Relaxed surfaces of NiAs2Cs5 (P-3m1)

Miller indices refer to the conventional cell with roughly a = 6.2 Å, c = 12.0 Å. A slab's termination, or an adsorbate's site, needn't be the most stable one. Unless it was free, the lattice is the bulk crystal's, which may come from another functional.

A (0001) slab (4 As, 10 Cs and 2 Ni atoms), relaxed in r2SCAN with the first 8 atoms held:
16
Lattice="6.2118 0 0 0 10.7767 0 0 0 25.6835" pbc="T T F"
Ni 3.106 5.309 11.438
Ni 0 10.697 11.438
Cs 0 3.51 12.516
Cs 3.106 8.899 12.516
As 3.106 5.3 13.67
As 0 10.689 13.67
Cs 3.106 1.718 14.685
Cs 0 7.106 14.685
Cs 0 3.523 7.984
Cs 3.106 8.911 7.984
As 3.106 5.32 9.209
As 0 10.708 9.209
Cs 3.106 1.724 10.374
Cs 0 7.112 10.374
Cs 3.106 5.287 17.373
Cs 0 10.675 17.373

A (10-10) slab (8 As, 20 Cs and 4 Ni atoms), relaxed in r2SCAN with the first 8 atoms held:
32
Lattice="12.4388 0 0 -6.2882 12.112 0 0 0 25.3541" pbc="T T F"
Cs 3.125 1.037 11.782
Cs 9.345 1.037 11.782
Cs -3.162 8.823 11.769
Cs 3.057 8.823 11.769
Cs 0.021 3.201 13.585
Cs 6.241 3.201 13.585
Cs -0.047 10.987 13.572
Cs 6.173 10.987 13.572
Cs -3.137 10.569 8.085
Cs 3.083 10.569 8.085
Cs 3.109 2.96 8.188
Cs 9.329 2.96 8.188
Cs -0.021 6.226 9.487
Cs 6.199 6.226 9.487
Ni 0.018 0.087 9.913
Ni 6.238 0.087 9.913
As -0.002 2.32 9.97
As 6.218 2.32 9.97
As -0.03 9.965 10.04
As 6.189 9.965 10.04
As 3.109 2.058 15.314
As 9.328 2.058 15.314
As -3.139 9.704 15.384
As 3.08 9.704 15.384
Ni -3.159 11.937 15.441
Ni 3.06 11.937 15.441
Cs 3.1 5.798 15.867
Cs 9.319 5.798 15.867
Cs -0.031 9.064 17.166
Cs 6.189 9.064 17.166
Cs -0.004 1.455 17.269
Cs 6.216 1.455 17.269

A (20-21) slab (16 As, 40 Cs and 8 Ni atoms, net moment 2 μB), relaxed in r2SCAN with the first 26 atoms held:
64
Lattice="12.4388 0 0 2.9644 24.8319 0 0 0 28.2268" pbc="T T F"
Cs 3.056 10.114 12.162
Cs 9.276 10.114 12.162
As 6.104 19.102 12.314
As 12.324 19.102 12.314
Ni 6.097 21.281 12.801
Ni 12.316 21.281 12.801
As 6.09 23.46 13.288
As 12.309 23.46 13.288
Cs 6.173 7.616 13.44
Cs 12.392 7.616 13.44
Cs 2.988 17.719 13.836
Cs 9.208 17.719 13.836
Cs 3.098 2.361 14.113
Cs 9.317 2.361 14.113
Cs 6.172 11.836 14.391
Cs 12.391 11.836 14.391
Cs 2.987 21.939 14.787
Cs 9.207 21.939 14.787
As 3.071 6.094 14.939
As 9.29 6.094 14.939
Ni 3.064 8.273 15.426
Ni 9.283 8.273 15.426
As 3.056 10.452 15.913
As 9.276 10.452 15.913
Cs 6.104 19.44 16.065
Cs 12.323 19.44 16.065
Cs 6.377 4.295 8.238
Cs 3.33 8.729 8.171
Cs 9.635 8.738 8.156
Cs 2.916 12.941 9.116
Cs 9.131 12.96 9.112
As 6.44 7.418 9.753
As 12.65 7.665 9.881
Ni 6.285 9.626 10.128
Ni 12.478 9.859 10.205
As 6.053 11.783 10.634
Cs 2.991 20.184 10.597
Cs 9.203 20.223 10.603
As 12.247 12.017 10.696
Cs 12.285 15.764 10.902
Cs 6.061 15.701 10.978
Cs 3.047 5.749 11.219
Cs 9.568 5.783 11.217
Cs 2.975 24.559 11.642
Cs 9.205 24.569 11.616
Cs 6.175 4.985 16.61
Cs 12.405 4.995 16.585
Cs 5.812 23.771 17.01
Cs 12.333 23.805 17.008
Cs 9.319 13.853 17.249
Cs 3.094 13.79 17.325
As 3.133 17.537 17.531
Cs 6.177 9.331 17.624
Cs 12.388 9.371 17.63
As 9.326 17.772 17.593
Ni 2.902 19.695 18.022
Ni 9.094 19.928 18.099
As 2.729 21.889 18.346
As 8.94 22.136 18.474
Cs 6.249 16.594 19.115
Cs 12.464 16.613 19.11
Cs 6.039 0.427 19.989
Cs 5.745 20.816 20.071
Cs 12.049 20.825 20.056

A (02-21) slab (16 As, 40 Cs and 8 Ni atoms), relaxed in r2SCAN with the first 26 atoms held:
64
Lattice="12.4388 0 0 -3.2398 24.7974 0 0 0 29.1583" pbc="T T F"
As 3.041 8.492 12.783
As 9.26 8.492 12.783
Cs -0.009 1.638 13.082
Cs 6.21 1.638 13.082
Ni 3.033 10.673 13.265
Ni 9.253 10.673 13.265
Cs -0.144 19.707 13.447
Cs 6.075 19.707 13.447
As 3.026 12.853 13.746
As 9.245 12.853 13.746
Cs -0.145 23.932 14.373
Cs 6.074 23.932 14.373
Cs 2.999 16.584 14.579
Cs 9.218 16.584 14.579
Cs -0.077 9.236 14.786
Cs 6.143 9.236 14.786
As 2.972 20.316 15.412
As 9.191 20.316 15.412
Cs -0.078 13.462 15.711
Cs 6.142 13.462 15.711
Ni 2.964 22.496 15.893
Ni 9.184 22.496 15.893
Cs 3.027 6.733 16.076
Cs 9.246 6.733 16.076
As 2.957 24.676 16.375
As 9.177 24.676 16.375
Cs 2.956 20.307 8.849
Cs 9.176 20.303 8.851
Cs -0.003 0.414 9.102
Cs 6.216 0.417 9.102
As -0.152 21.527 10.253
As 6.068 21.527 10.253
Ni -0.129 23.715 10.669
Ni 6.09 23.714 10.669
Cs -0.072 8.243 10.884
Cs 6.147 8.243 10.884
As 3.092 1.082 11.185
As 9.312 1.082 11.185
Cs 3.063 4.764 11.434
Cs 9.283 4.764 11.434
Cs -0.085 12.66 11.749
Cs 6.134 12.659 11.75
Cs 2.966 22.418 12.286
Cs 9.186 22.418 12.287
Cs 3.034 10.836 16.969
Cs 9.254 10.836 16.969
Cs -0.139 20.403 17.43
Cs 6.08 20.403 17.43
Cs -0.041 3.537 17.658
Cs 6.178 3.537 17.658
As -0.066 7.293 18.019
As 6.154 7.293 18.019
Cs 3.091 0.049 18.304
Cs 9.311 0.05 18.304
Ni -0.078 9.437 18.637
Ni 6.142 9.437 18.637
As -0.073 11.649 18.974
As 6.146 11.649 18.974
Cs -0.062 15.061 19.959
Cs 6.148 15.062 19.958
Cs 3.044 7.136 20.052
Cs 9.264 7.135 20.052
Cs 3.043 11.536 20.918
Cs 9.262 11.538 20.916

A (10-11) slab (16 As, 40 Cs and 8 Ni atoms), relaxed in r2SCAN:
64
Lattice="6.2118 0 0 0 26.4487 0 0 0 36.1203" pbc="T T F"
Cs 3.106 19.769 7.572
Cs 3.106 10.515 8.48
Cs 0 23.951 8.515
As 3.106 22.4 9.874
As 0 9.131 9.973
Cs 3.106 14.598 10.081
Cs 0 1.491 10.302
Ni 0 11.243 10.667
Ni 3.106 24.486 10.686
Cs 3.106 7.129 10.873
Cs 0 20.506 11.01
As 3.106 0.055 11.628
As 0 13.273 11.589
Cs 3.106 11.272 12.668
Cs 0 24.556 12.739
Cs 0 16.621 13.016
Cs 3.106 3.355 13.313
Cs 0 8.669 13.547
Cs 3.106 21.905 13.539
As 3.106 6.858 14.66
As 0 20.092 14.67
Cs 0 12.609 15.203
Cs 3.106 25.814 15.277
Ni 3.106 8.884 15.598
Ni 0 22.124 15.597
Cs 0 5.252 15.946
Cs 3.106 18.428 15.913
As 3.106 10.935 16.477
As 0 24.162 16.51
Cs 0 9.205 17.682
Cs 3.106 22.39 17.687
Cs 3.106 14.412 18.035
Cs 0 1.232 18.08
Cs 3.106 6.44 18.434
Cs 0 19.7 18.425
As 0 4.71 19.638
As 3.106 17.931 19.603
Cs 3.106 10.392 20.17
Cs 0 23.66 20.197
Ni 0 6.76 20.518
Ni 3.106 19.969 20.517
Cs 0 16.276 20.835
Cs 3.106 3.035 20.911
As 3.106 22.001 21.444
As 0 8.787 21.456
Cs 3.106 6.976 22.57
Cs 0 20.186 22.574
Cs 0 12.288 22.804
Cs 3.106 25.471 23.099
Cs 0 4.372 23.448
Cs 3.106 17.537 23.372
As 3.106 2.37 24.524
As 0 15.59 24.485
Cs 3.106 21.585 25.102
Cs 0 8.514 25.244
Ni 3.106 4.398 25.448
Ni 0 17.609 25.426
Cs 3.106 14.155 25.81
Cs 0 1.047 26.035
As 3.106 6.51 26.144
As 0 19.693 26.242
Cs 0 5.131 27.637
Cs 3.106 18.144 27.598
Cs 0 22.335 28.532

A (0001) slab (4 As, 10 Cs and 2 Ni atoms, net moment 1 μB), relaxed in r2SCAN with the first 6 atoms held:
16
Lattice="6.2118 0 0 0 10.7767 0 0 0 28.492" pbc="T T F"
Cs 3.106 1.719 13.168
Cs 0 7.107 13.168
Ni 3.106 5.309 14.246
Ni 0 10.697 14.246
Cs 0 3.51 15.324
Cs 3.106 8.899 15.324
Cs 0 10.707 8.449
Cs 0 3.703 10.778
Cs 3.106 8.785 10.994
As 3.106 5.293 12.023
As 0 10.696 11.989
As 3.106 5.325 16.469
As 0 10.699 16.503
Cs 3.106 1.833 17.498
Cs 0 6.914 17.714
Cs 0 10.687 20.043

A (10-11) slab (8 As, 20 Cs and 4 Ni atoms, net moment 0.3 μB), relaxed in r2SCAN with the first 18 atoms held:
32
Lattice="6.2118 0 0 -3.1059 13.2244 0 0 0 35.7329" pbc="T T F"
Cs 3.106 11.327 12.738
Cs 3.106 3.367 13.125
Cs 0 8.633 13.513
As 3.106 6.857 14.689
Cs 0 12.594 15.25
Ni 3.106 8.898 15.593
Cs 0 5.202 15.935
As 3.106 10.94 16.497
Cs 0 9.163 17.673
Cs 0 1.204 18.06
Cs 3.106 6.47 18.448
As 0 4.693 19.624
Cs 3.106 10.431 20.185
Ni 0 6.735 20.528
Cs 3.106 3.039 20.87
As 0 8.777 21.432
Cs 3.106 7 22.608
Cs 0 12.266 22.995
Cs 0 6.475 7.563
Cs 3.106 10.687 8.514
As 0 9.112 9.848
Cs 0 1.451 10.171
Ni 0 11.19 10.679
Cs 3.106 7.234 11.01
As 0 13.214 11.598
Cs 0 4.373 23.427
As 3.106 2.349 24.514
Cs 0 8.481 25.259
Ni 3.106 4.368 25.463
Cs 0 1.029 25.919
As 3.106 6.476 26.17
Cs 0 5.089 27.637

A (01-11) slab (8 As, 20 Cs and 4 Ni atoms, net moment 0.7 μB), relaxed in r2SCAN with the first 19 atoms held:
32
Lattice="6.2118 0 0 -3.1059 13.289 0 0 0 37.0623" pbc="T T F"
Cs 0 8.872 13.101
Cs 3.106 12.187 13.62
Cs 3.106 2.214 14.139
Cs 0 4.928 14.88
As 3.106 8.69 15.165
Ni 3.106 6.651 16.076
As 3.106 4.613 16.987
Cs 0 8.374 17.271
Cs 3.106 11.089 18.012
Cs 3.106 1.115 18.531
Cs 0 4.431 19.05
Cs 3.106 7.146 19.791
As 0 10.907 20.076
Ni 0 8.868 20.987
As 0 6.83 21.898
Cs 3.106 10.591 22.182
Cs 3.106 0.017 22.923
Cs 0 3.332 23.442
Cs 3.106 6.648 23.961
Cs 3.106 5.829 8.432
Cs 0 9.547 8.65
Cs 3.106 1.731 10.145
As 0 6.419 10.294
Ni 0 4.328 11.105
As 0 2.362 12.147
Cs 3.106 6.036 12.418
Cs 0 9.552 24.527
As 3.106 13.195 24.881
Ni 3.106 11.174 25.811
As 3.106 9.121 26.678
Cs 0 12.926 27.07
Cs 0 8.127 28.291

A (01-12) slab (12 As, 30 Cs and 6 Ni atoms), relaxed in r2SCAN with the first 24 atoms held:
48
Lattice="12.4388 0 0 -0.0537 16.1772 0 0 0 31.9635" pbc="T T F"
As 3.125 1.899 13.169
As 9.344 1.899 13.169
As 0.008 8.804 14.232
As 6.227 8.804 14.232
Cs 3.124 5.14 15.087
Cs 9.344 5.14 15.087
Cs 0.009 2.325 15.181
Cs 6.228 2.325 15.181
Ni 0.015 7.135 15.715
Ni 6.235 7.135 15.715
Cs 3.098 15.224 15.715
Cs 9.317 15.224 15.715
Cs 0.021 11.945 16.249
Cs 6.241 11.945 16.249
Cs 3.125 9.131 16.342
Cs 9.345 9.131 16.342
As 0.022 5.466 17.198
As 6.242 5.466 17.198
As 3.125 12.372 18.261
As 9.344 12.372 18.261
Cs 0.022 8.707 19.117
Cs 6.242 8.707 19.117
Cs 3.126 5.892 19.21
Cs 9.346 5.892 19.21
Cs 0.018 5.284 8.561
Cs 6.237 5.284 8.561
As 3.127 5.38 10.378
As 9.346 5.38 10.378
Cs 0.006 1.353 11.19
Cs 6.225 1.353 11.19
Ni 3.11 3.554 11.668
Ni 9.33 3.554 11.668
Cs 3.118 8.671 12.117
Cs 9.338 8.671 12.117
Cs 0.012 5.502 12.538
Cs 6.231 5.502 12.538
Cs 6.201 2.782 19.686
Cs 12.42 2.782 19.686
Ni 3.167 10.774 19.817
Ni 9.386 10.774 19.817
Cs 0.037 13.544 19.929
Cs 6.257 13.544 19.929
As 3.115 9.022 21.21
As 9.335 9.022 21.21
Cs 0.011 10.106 22.841
Cs 6.23 10.106 22.841
Cs 3.088 6.42 23.638
Cs 9.307 6.42 23.638

A (01-12) slab (20 As, 50 Cs and 10 Ni atoms), relaxed in r2SCAN with the first 24 atoms held:
80
Lattice="12.4388 0 0 -0.0537 16.1772 0 0 0 40.0223" pbc="T T F"
As 0.022 5.466 17.198
As 6.242 5.466 17.198
As 3.125 12.372 18.261
As 9.344 12.372 18.261
Cs 0.022 8.707 19.117
Cs 6.242 8.707 19.117
Cs 3.126 5.892 19.21
Cs 9.346 5.892 19.21
Cs 0.05 2.614 19.744
Cs 6.269 2.614 19.744
Ni 3.132 10.703 19.744
Ni 9.352 10.703 19.744
Cs 3.139 15.513 20.278
Cs 9.358 15.513 20.278
Cs 0.023 12.698 20.372
Cs 6.242 12.698 20.372
As 3.14 9.034 21.227
As 9.359 9.034 21.227
As 0.023 15.939 22.29
As 6.242 15.939 22.29
Cs 3.14 12.275 23.146
Cs 9.359 12.275 23.146
Cs 0.024 9.46 23.24
Cs 6.243 9.46 23.24
Cs 0.017 5.288 8.636
Cs 6.236 5.288 8.636
As 3.127 5.435 10.441
As 9.346 5.435 10.441
Cs 0.028 1.354 11.325
Cs 6.247 1.354 11.325
Ni 3.119 3.606 11.723
Ni 9.339 3.606 11.723
Cs 3.128 8.74 12.142
Cs 9.347 8.74 12.142
Cs 0.015 5.498 12.615
Cs 6.234 5.498 12.615
As 3.145 2.008 13.282
As 9.364 2.008 13.282
As 0.019 8.817 14.275
As 6.238 8.817 14.275
Cs 3.126 5.264 15.068
Cs 9.345 5.264 15.068
Cs 0.024 2.326 15.365
Cs 6.243 2.326 15.365
Cs 3.116 15.18 15.434
Cs 9.336 15.18 15.434
Ni 0.011 7.186 15.783
Ni 6.231 7.186 15.783
Cs 0.021 11.977 16.169
Cs 6.24 11.977 16.169
Cs 3.127 9.114 16.403
Cs 9.346 9.114 16.403
Ni 0.022 14.275 23.78
Ni 6.241 14.275 23.78
Cs 0.241 2.943 24.089
Cs 6.46 2.943 24.089
Cs 3.263 6.353 24.204
Cs 9.482 6.353 24.204
Cs 3.201 0.111 24.332
Cs 9.421 0.111 24.332
As -0.027 12.623 25.286
As 6.193 12.623 25.286
As 3.44 3.252 26.197
As 9.659 3.252 26.197
Cs 6.118 16.058 27.051
Cs 12.337 16.058 27.051
Cs 3.045 13.232 27.234
Cs 9.264 13.232 27.234
Ni 3.178 1.754 27.827
Ni 9.398 1.754 27.827
Cs 6.108 10.024 27.815
Cs 12.328 10.024 27.815
Cs 0.411 4.342 27.984
Cs 6.63 4.342 27.984
As 2.864 0.11 29.305
As 9.084 0.11 29.305
Cs 5.922 1.084 30.944
Cs 12.141 1.084 30.944
Cs 2.723 13.635 31.69
Cs 8.942 13.635 31.69

A (10-13) slab (8 As, 20 Cs and 4 Ni atoms, net moment 0.2 μB), relaxed in r2SCAN with the first 9 atoms held:
32
Lattice="6.2118 0 0 -3.1059 20.1356 0 0 0 29.9899" pbc="T T F"
Ni 0 7.222 13.374
Cs 0 3.706 14.672
As 3.106 1.581 14.827
Cs 3.106 10.611 14.887
Cs 3.106 15.138 14.995
Cs 3.106 19.664 15.102
As 0 8.558 15.163
Cs 3.106 6.434 15.318
Ni 3.106 2.918 16.616
Cs 0 11.814 7.841
Cs 0 7.662 8.438
As 3.106 9.926 8.557
Ni 3.106 11.483 10.155
Cs 0 14.619 11.288
Cs 3.106 3.855 11.592
As 0 5.868 11.615
Cs 3.106 8.029 11.585
Cs 0 10.575 11.916
Cs 0 19.614 11.945
As 3.106 12.78 11.971
As 3.106 17.398 17.946
Cs 0 6.143 18.006
Cs 0 19.629 18.02
Cs 0 10.498 18.199
As 3.106 4.225 18.444
Cs 0 2.08 18.508
Cs 0 15.561 18.62
Ni 3.106 18.649 19.789
Cs 3.106 6.742 21.107
As 0 0 21.446
Cs 3.106 2.166 21.627
Cs 0 18.205 22.106
